Relaxed structures: amorphous Zn44Si30W20Sn6 oxide

A learned potential made each cell by melting and quenching, and DFT then relaxed it at 0 K.

A cell of the glass, with its volume free (O63Si11Sn2W7Zn16), relaxed in r2SCAN+rVV10:
99
Lattice="10.8282 0 0 0 10.8282 0 0 0 10.8282" pbc="T T T"
O 3.41 1.213 0.136
Si 1.871 1.584 0.443
O 0.037 7.891 0.502
O 3.081 8.717 0.583
O 8.274 8.919 0.581
O 8.892 6.284 0.674
O 7.401 3.352 0.942
Zn 9.087 0.158 1.015
Zn 4.16 10.385 1.01
O 1.257 0.169 1.088
O 4.363 4.122 1.324
Sn 6.721 7.866 1.296
O 1.468 6.29 1.46
O 1.929 2.687 1.622
O 6.229 6.014 1.622
W 10.372 6.199 1.723
O 7.346 0.927 1.85
O 9.632 1.957 1.852
Zn 3.879 2.39 1.9
Si 8.082 2.362 2.101
O 10.301 4.529 2.233
Si 5.017 5.246 2.298
O 5.448 9.113 2.287
O 10.103 9.813 2.314
O 4.385 0.641 2.655
Zn 0.365 2.851 2.741
O 3.89 6.315 2.779
W 0.954 10.315 2.799
O 2.328 9.166 3.048
Zn 6.522 10.607 3.146
O 10.228 7.082 3.247
O 7.547 7.766 3.168
Zn 2.137 5.743 3.275
Zn 4.098 8.195 3.427
O 7.858 3.135 3.517
O 0.986 1.018 3.646
O 5.512 4.38 3.59
Zn 9.155 8.748 3.797
O 1.473 4.106 3.973
O 3.559 2.45 4.115
Si 4.162 0.927 4.242
O 8.229 10.479 4.181
Si 6.899 4.12 4.39
Si 7.095 7.157 4.639
O 0.194 9.392 4.641
O 5.762 1.038 4.717
O 7.517 5.572 4.727
O 2.391 7.066 4.897
O 5.468 7.332 4.859
Si 2.527 3.399 4.963
O 3.414 10.671 5.11
O 8.08 8.028 5.58
Zn 4.293 6.105 5.727
W 1.126 8.16 5.656
O 6.544 3.359 5.772
O 3.332 4.48 5.819
Sn 8.866 0.254 5.88
O 10.145 1.708 6.031
O 1.868 2.373 6.004
Si 6.072 1.844 6.151
O 10.729 7.242 6.502
O 7.336 1.1 6.846
Zn 3.097 0.312 6.945
O 4.625 1.89 6.855
Si 0.615 1.98 6.949
O 1.924 9.105 6.882
Zn 8.844 7.93 7.316
O 9.552 9.945 7.356
O 4.905 5.363 7.516
Zn 3.993 3.566 7.559
O 1.264 0.705 7.729
O 0.333 3.266 7.899
O 7.391 6.534 7.953
O 4.771 7.845 8.164
O 7.003 9.652 8.251
O 4.17 10.414 8.36
Zn 0.546 9.906 8.454
W 5.844 6.354 8.731
Zn 8.464 10.794 8.828
O 2.714 3.765 9.046
O 8.334 4.196 9.028
W 5.441 9.418 9.065
O 5.734 2.731 9.178
O 9.4 7.605 9.172
Si 1.083 3.63 9.303
O 1.447 8.341 9.276
Zn 9.481 5.658 9.544
O 8.173 1.524 9.853
W 7.277 3.088 9.929
O 0.416 4.963 9.944
O 5.919 5.053 9.986
O 9.961 10.088 10.049
O 0.898 2.217 10.147
O 3.221 6.322 10.12
O 5.969 7.735 10.211
Zn 3.934 4.471 10.344
Si 9.587 8.535 10.484
O 5.674 10.228 10.642
W 2.03 7.493 10.722

A cell of the glass, with its volume free (O63Si11Sn2W7Zn16), relaxed in r2SCAN+rVV10:
99
Lattice="10.8737 0 0 0 10.8737 0 0 0 10.8737" pbc="T T T"
Zn 3.759 8.108 0.019
O 0.117 5.577 0.142
O 3.057 9.844 0.428
O 5.422 1.526 0.473
O 7.954 8.214 0.498
O 2.493 1.719 0.708
O 7.947 3.419 0.688
O 9.633 10.207 0.694
Zn 1.135 3.124 0.847
Zn 3.986 2.995 0.85
O 2.417 7.09 1.018
O 6.048 9.91 1.189
Si 2.678 0.236 1.345
O 2.622 4.379 1.276
O 5.14 7.289 1.28
Si 9.139 8.842 1.411
O 10.382 7.77 1.525
Zn 1.461 8.759 1.517
Si 10.609 6.134 1.603
Si 5.526 0.463 1.758
O 10.328 2.821 1.768
O 5.77 4.797 1.849
Si 8.998 3.731 1.932
O 9.277 5.341 1.999
Si 2.438 5.816 1.988
O 1.266 10.693 2.081
Zn 6.378 3.02 2.254
O 4.005 0.322 2.378
O 0.926 5.797 2.639
O 6.612 1.151 2.731
W 5.5 6.32 2.704
Zn 10.847 1.075 2.848
O 8.628 9.123 2.918
O 4.392 2.897 2.961
O 3.593 6.069 3.137
O 7.269 6.864 3.124
O 8.078 3.484 3.249
O 1.54 2.274 3.481
O 2.09 8.422 3.492
O 5.059 8.048 3.941
O 9.585 0.853 4.225
W 3.11 2.624 4.186
Zn 7.8 1.597 4.315
W 8.363 7.88 4.329
O 9.928 7.217 4.413
O 5.617 5.255 4.504
W 3.405 8.211 4.633
Zn 7.422 4.556 4.929
O 2.928 4.152 5.142
O 6.265 0.253 5.253
O 3.477 1.399 5.397
O 7.6 6.563 5.632
O 8.162 9.128 5.632
O 3.44 9.649 5.632
O 7.469 2.901 5.758
O 3.206 6.889 5.918
Zn 10.172 0.883 5.975
Sn 4.383 5.259 6.032
Zn 2.588 0.245 6.675
W 6.857 10.373 6.682
O 6.081 8.53 6.93
O 8.33 0.406 7.103
O 10.162 2.576 7.115
O 4.82 3.425 7.056
Si 6.943 7.087 7.054
O 0.67 0.209 7.179
Zn 8.244 2.616 7.442
O 5.724 6.027 7.38
O 0.768 8.306 7.478
O 2.746 4.981 7.752
O 5.73 0.082 8.017
O 2.42 2.004 8.031
O 8.08 7.245 8.137
Zn 9.901 7.578 8.057
W 3.485 3.438 8.247
Zn 1.964 6.787 8.251
Zn 4.557 8.903 8.284
O 2.9 9.87 8.265
O 0.182 5.951 8.451
Sn 0.289 1.792 8.606
W 1.141 9.595 8.827
O 9.908 9.564 8.978
O 7.159 2.812 9.057
O 3.672 7.221 9.085
O 9.116 4.469 9.452
Zn 5.337 6.305 9.463
Zn 6.299 1.191 9.621
Si 10.666 4.886 9.583
O 9.473 1.299 9.656
O 0.731 3.513 9.672
O 1.001 0.315 9.771
O 4.19 3.587 9.848
O 5.745 8.464 9.825
Si 7.647 4.035 10.039
O 7.565 10.42 10.005
Si 9.235 10.632 10.005
O 6.64 5.24 10.139
O 1.161 8.461 10.153
Si 6.767 9.181 10.812

A cell of the glass, with its volume free (O66Si11Sn2W8Zn16), relaxed in r2SCAN+rVV10:
103
Lattice="11.4619 0 0 0 11.4619 0 0 0 11.4619" pbc="T T T"
W 8.646 7.456 0.032
W 9.239 1.826 0.085
O 7.51 1.408 0.316
O 4.698 9.847 0.296
O 7.052 4.091 0.897
O 7.505 8.482 0.905
O 9.165 6.084 1.008
O 3.481 6.793 1.107
Si 2.309 7.919 1.257
Zn 10.47 4.542 1.398
O 3.254 0.362 1.535
O 9.818 2.702 1.503
O 0.873 7.353 1.706
O 5.979 11.161 1.853
O 4.561 4.284 2.17
O 2.815 9.151 2.181
Zn 7.461 10.009 2.184
W 4.155 10.506 2.24
W 6.242 4.547 2.415
O 9.271 10.597 2.544
O 11.173 5.249 3
Si 0.111 6.803 3.034
O 6.542 6.303 3.054
O 5.273 8.722 3.093
O 10.243 7.728 3.292
O 6.772 3.326 3.582
O 7.841 8.633 3.589
Si 6.478 7.809 3.678
W 9.861 9.508 3.839
O 0.133 9.856 4.037
O 4.171 10.949 3.951
O 1.137 6.855 4.296
O 9.71 1.181 4.655
Zn 0.554 5.033 4.914
Zn 4.543 9.248 4.913
O 0.384 3.122 4.953
O 9.073 3.984 5.094
Zn 1.02 8.563 5.213
O 5.994 7.755 5.3
Zn 6.773 3.637 5.442
W 10.192 2.626 5.457
O 9.258 9.824 5.468
O 4.752 3.356 5.698
O 2.789 9.067 5.702
O 7.028 5.419 6.055
Zn 9.047 5.562 6.469
O 10.994 5.615 6.502
Si 6.697 6.905 6.57
O 11.407 8.199 6.799
O 4.482 10.51 6.793
O 7.514 2.582 6.899
O 8.189 7.431 6.947
O 2.315 2.582 7.03
Zn 9.566 8.817 7.115
Si 2.983 9.844 7.088
W 4.013 2.983 7.248
O 1.944 6.412 7.226
O 10.206 2.415 7.297
Si 0.38 6.717 7.391
O 1.948 10.984 7.537
O 6.884 11.103 7.657
O 5.583 6.917 7.764
O 4.894 1.457 7.901
Si 5.312 11.343 7.917
Zn 3.603 6.679 8.015
Zn 0.607 2.442 8.08
O 4.148 4.432 8.243
O 9.003 4.607 8.277
O 3.119 8.789 8.312
W 8.27 2.926 8.466
O 9.227 10.077 8.536
Si 7.993 11.036 8.849
O 11.234 6.704 8.924
O 0.827 4.041 9.047
O 8.476 1.115 9.11
Si 1.263 11.104 9.05
O 0.373 0.931 9.152
O 6.836 3.382 9.395
O 0.43 9.754 9.359
O 4.977 10.722 9.37
Zn 10.544 4.919 9.474
Zn 6.066 6.253 9.53
O 7.812 6.8 10.057
O 4.257 7.356 10.079
O 9.52 3.047 10.214
Zn 0.447 7.965 10.156
Sn 3.595 9.356 10.182
Zn 10.263 10.313 10.213
O 2.493 11.126 10.166
O 7.435 10.534 10.301
O 2.448 5.48 10.53
Si 1.382 4.215 10.576
O 5.111 5.199 10.918
O 4.868 1.627 11.013
Zn 5.714 3.337 11.05
O 10.109 8.444 11.047
Si 3.798 6.125 11.106
Zn 2.915 1.327 11.247
O 2.027 2.935 11.242
O 2.023 8.473 11.199
Sn 5.967 0.012 11.252
O 0.026 4.839 11.283
O 10.148 0.31 11.414

A cell of the glass, with its volume free (O65Si11Sn3W7Zn16), relaxed in r2SCAN+rVV10:
102
Lattice="11.0868 0 0 0 11.0868 0 0 0 11.0868" pbc="T T T"
Sn 3.492 2.891 0.187
O 7.679 7.501 0.219
O 0.944 4.657 0.26
Si 5.578 1.045 0.355
O 2.285 6.99 0.418
O 2.794 9.704 0.538
Si 10.141 10.611 0.507
O 10.114 3.037 0.55
O 1.629 2.133 0.683
W 7.216 5.646 0.707
O 10.766 7.492 0.8
O 4.069 1.116 0.979
Sn 8.371 2.035 0.99
O 7.57 3.918 0.999
W 1.507 8.582 1.013
Si 0.55 3.271 1.069
O 0.21 9.929 1.378
O 6.635 1.278 1.548
O 5.691 5.892 1.542
O 9.23 0.283 1.616
Zn 2.66 0.193 1.778
O 3.573 3.592 2.129
O 8.319 6.141 2.369
O 0.79 3.533 2.666
O 1.712 8.294 2.761
O 3.881 10.091 2.804
Zn 4.517 5.269 2.913
O 6.612 9.799 2.912
O 8.906 2.502 2.982
Si 2.318 3.884 3.156
O 9.098 8.687 3.224
Zn 8.377 10.568 3.176
O 1.529 0.397 3.313
O 2.481 5.473 3.303
W 9.027 7.041 3.795
W 5.182 9.891 3.945
Zn 1.588 6.924 4.138
O 10.723 6.703 4.19
O 4.823 8.056 4.31
O 2.7 3.001 4.45
O 5.141 0.462 4.644
W 8.569 3.021 4.651
O 8.843 4.806 4.71
O 4.999 5.471 4.726
O 8.272 0.331 4.883
W 1.5 10.92 4.977
O 6.867 2.919 5.054
Si 4.453 6.827 5.336
O 11.047 10.129 5.308
O 8.09 7.237 5.385
O 2.876 9.893 5.462
O 2.82 6.979 5.66
O 6.341 9.638 5.809
Zn 5.646 1.765 5.942
O 1.596 1.312 6.044
O 9.706 2.503 5.955
Si 2.616 2.654 6.009
Si 7.571 10.717 6.155
Zn 8.952 5.733 6.509
O 3.993 2.266 6.713
O 1.759 3.789 6.756
O 5.034 7.348 6.804
Zn 3.065 8.454 6.858
O 8.469 9.539 6.94
Zn 10.919 3.546 6.96
Sn 6.896 8.067 7.1
O 7.015 0.813 7.157
Zn 10.328 9.88 7.154
O 10.542 5.367 7.38
O 0.891 8.767 7.587
O 7.515 6.168 7.749
O 5.874 4.024 7.822
O 9.932 0.518 8.056
Zn 0.389 6.861 8.113
Zn 8.239 1.761 8.361
Zn 4.681 2.835 8.572
Si 7.036 4.795 8.564
O 3.188 9.245 8.632
O 1.333 0.084 8.696
O 8.341 3.767 8.652
Zn 1.904 3.908 8.662
O 6.538 8.987 8.834
O 0.088 2.672 8.888
O 9.788 7.625 8.944
Si 1.592 9.566 8.887
Si 0.02 1.017 9.059
O 1.66 5.797 9.161
O 2.98 2.549 9.359
Zn 4.813 9.55 9.513
Zn 9.88 4.004 9.85
Zn 7.553 10.347 9.928
O 6.605 5.353 10.061
O 0.893 8.879 10.139
O 8.087 1.198 10.224
O 5.421 2.397 10.486
O 10.766 0.598 10.584
Si 2.135 5.606 10.713
O 9.212 5.646 10.728
W 9.445 7.497 10.68
O 5.747 10.718 10.659
O 3.538 4.838 10.768
O 9.19 9.518 10.806

A cell of the glass, with its volume free (O63Si11Sn2W7Zn16), relaxed in r2SCAN+rVV10:
99
Lattice="11.0889 0 0 0 11.0889 0 0 0 11.0889" pbc="T T T"
O 6.864 3.894 0.048
O 0.517 0.394 0.074
O 7.38 8.696 0.232
O 10.67 6.641 0.254
Zn 8.765 5.667 0.521
O 2.316 6.982 0.608
O 4.399 4.585 0.839
W 6.386 10.107 0.808
O 2.577 1.807 1.142
Si 10.921 3.522 1.258
Si 1.209 1.036 1.375
O 9.461 4.168 1.484
Zn 3.804 8.085 1.519
O 0.511 8.774 1.552
O 7.357 0.087 1.821
O 0.96 4.508 1.889
O 0.009 2.054 2.02
O 5.883 2.267 2.042
W 5.665 4.006 2.01
O 8.811 7.018 2.035
O 5.317 9.33 1.972
O 7.075 5.012 2.344
Zn 10.717 7.219 2.315
O 1.44 11.048 2.561
Si 1.318 9.464 2.803
O 2.738 8.681 2.953
Zn 7.236 1.356 3.278
Zn 8.799 4.413 3.43
O 6.45 7.455 3.418
Si 8.07 7.455 3.377
Si 0.873 4.825 3.5
O 4.865 4.149 3.691
O 0.681 6.423 3.665
O 8.707 8.875 3.793
Zn 10.142 2.081 3.921
O 8.31 2.682 3.969
O 10.747 3.967 4.127
O 2.327 4.459 4.103
O 4.047 6.576 4.194
O 0.585 9.132 4.224
O 10 0.209 4.299
Si 3.763 4.969 4.544
O 8.474 6.256 4.488
Zn 2.011 7.669 4.641
Si 8.805 10.266 4.64
O 7.361 10.965 4.622
Si 5.434 7.352 4.682
O 5.264 8.642 5.532
Zn 0.27 10.507 5.591
O 4.409 0.398 5.692
O 6.109 6.17 5.711
O 2.755 9.202 5.825
Zn 5.989 10.363 5.83
O 1.639 0.783 5.93
Si 7.761 6.22 5.986
O 3.838 4.856 6.149
O 9.348 9.773 6.148
O 1.866 6.667 6.386
W 2.975 10.808 6.489
O 7.776 7.757 6.559
O 8.306 5.121 6.939
Si 2.694 5.499 7.161
Si 8.947 8.634 7.252
O 6.904 0.043 7.405
Zn 0.922 7.955 7.514
O 1.783 4.243 7.591
Zn 5.309 6.608 7.572
O 10.087 7.559 7.624
O 0.924 9.919 7.574
O 3.532 10.668 8.251
Zn 9.349 5.804 8.392
O 3.585 6.146 8.363
O 5.57 8.284 8.521
O 9.859 0.531 8.588
O 8.429 9.416 8.579
W 8.062 0.386 8.702
O 10.49 4.298 8.652
O 6.09 5.027 8.678
O 1.194 1.749 8.789
O 7.592 2.303 8.754
W 0.931 3.507 9.118
O 1.183 6.949 9.209
Sn 0.602 10.819 9.342
W 6.364 3.472 9.493
Sn 4.1 9.199 9.537
O 4.813 2.676 9.716
O 8.252 6.55 9.955
O 2.338 4.264 10.09
Zn 6.449 7.314 10.05
O 10.765 9.109 10.109
Zn 9.003 8.423 10.244
O 2.193 9.311 10.194
O 7.548 0.07 10.342
Zn 3.437 5.92 10.37
O 5.058 10.551 10.676
O 0.128 3.2 10.813
W 0.916 7.739 10.785
O 4.636 7.543 10.859
Zn 3.377 2.948 11.086

A cell of the glass, with its volume free (O64Si10Sn2W8Zn16), relaxed in r2SCAN+rVV10:
100
Lattice="10.9208 0 0 0 10.9208 0 0 0 10.9208" pbc="T T T"
O 10.803 7.473 0.038
O 2.389 8.323 0.019
Zn 4.08 9.279 0.106
O 7.493 10.181 0.324
Zn 6.826 8.124 0.427
O 3.763 3.592 0.488
Si 3.267 5.121 0.736
O 4.537 0.414 0.92
O 8.152 6.909 0.879
O 0.061 0.051 1.071
O 8.73 1.676 1.151
W 3.43 1.836 1.198
O 1.729 4.994 1.319
Zn 9.152 10.509 1.328
O 5.35 8.751 1.649
O 4.022 6.132 1.703
Zn 9.966 7.662 1.872
Zn 6.157 10.598 1.869
O 10.858 3.18 2.083
Zn 8.141 5.337 2.055
O 10.056 5.687 2.088
O 2.281 1.381 2.545
Si 9.537 2.344 2.451
O 8.664 9.08 2.54
O 4.597 2.566 2.624
W 0.644 4.793 2.824
O 6.479 5.656 2.837
O 0.638 8.918 2.839
Sn 0.765 0.082 2.888
Sn 5.155 7.146 2.983
O 8.443 3.327 3.115
O 1.404 6.609 3.26
O 6.476 0.844 3.378
O 9.977 1.09 3.414
Si 5.234 1.804 3.878
O 1.773 3.946 3.917
O 3.686 8.321 4.019
Si 8.095 8.589 3.979
O 6.48 8.333 4.105
O 8.937 7.207 4.202
W 1.775 8.116 4.168
O 1.981 10.301 4.347
Zn 7.818 2.165 4.467
Zn 6.355 4.772 4.515
O 10.52 5.033 4.465
O 4.125 0.954 4.655
O 5.946 2.878 4.941
O 4.951 6.132 4.936
O 8.46 9.743 5.039
Si 9.353 5.925 5.131
Si 2.801 0.387 5.406
O 8.025 5.024 5.467
Zn 5.003 8.949 5.457
O 2.438 6.522 5.612
O 0.742 8.291 5.555
Zn 1.882 3.339 5.759
O 1.782 1.486 5.882
O 3.708 4.065 6.046
Si 3.765 5.685 5.963
O 8.068 1.273 6.079
O 6.14 10.362 6.241
Si 7.736 10.599 6.188
O 3.457 10.26 6.472
O 9.852 6.421 6.599
Zn 0.852 6.57 6.809
Zn 5.12 3.068 6.887
O 1.079 4.496 7.167
Zn 8.341 5.396 7.376
O 4.127 6.024 7.544
O 4.844 8.521 7.476
O 9.528 3.499 7.564
O 6.894 6.849 7.626
O 8.504 10.213 7.555
O 4.728 1.407 7.726
Zn 8.059 2.244 7.719
W 4.757 10.559 7.972
O 6.642 3.624 8.075
O 1.397 7.552 8.439
W 5.382 7.012 8.475
W 0.113 3.777 8.554
O 1.034 2.295 8.749
O 6.329 10.353 8.89
O 8.32 5.238 9.266
O 3.685 10.288 9.342
W 8.259 10.133 9.4
O 7.957 1.355 9.464
Si 6.91 4.447 9.493
O 8.384 8.365 9.491
O 0.334 5.289 9.604
O 5.704 5.483 9.699
O 9.939 10.645 9.734
O 5.364 8.033 9.996
W 1.466 7.046 10.116
O 9.967 2.906 10.196
O 2.926 5.828 10.21
Zn 9.192 6.643 10.189
Zn 0.415 1.06 10.286
Si 8.502 2.384 10.597
O 7.293 3.49 10.775
O 2.244 1.423 10.877
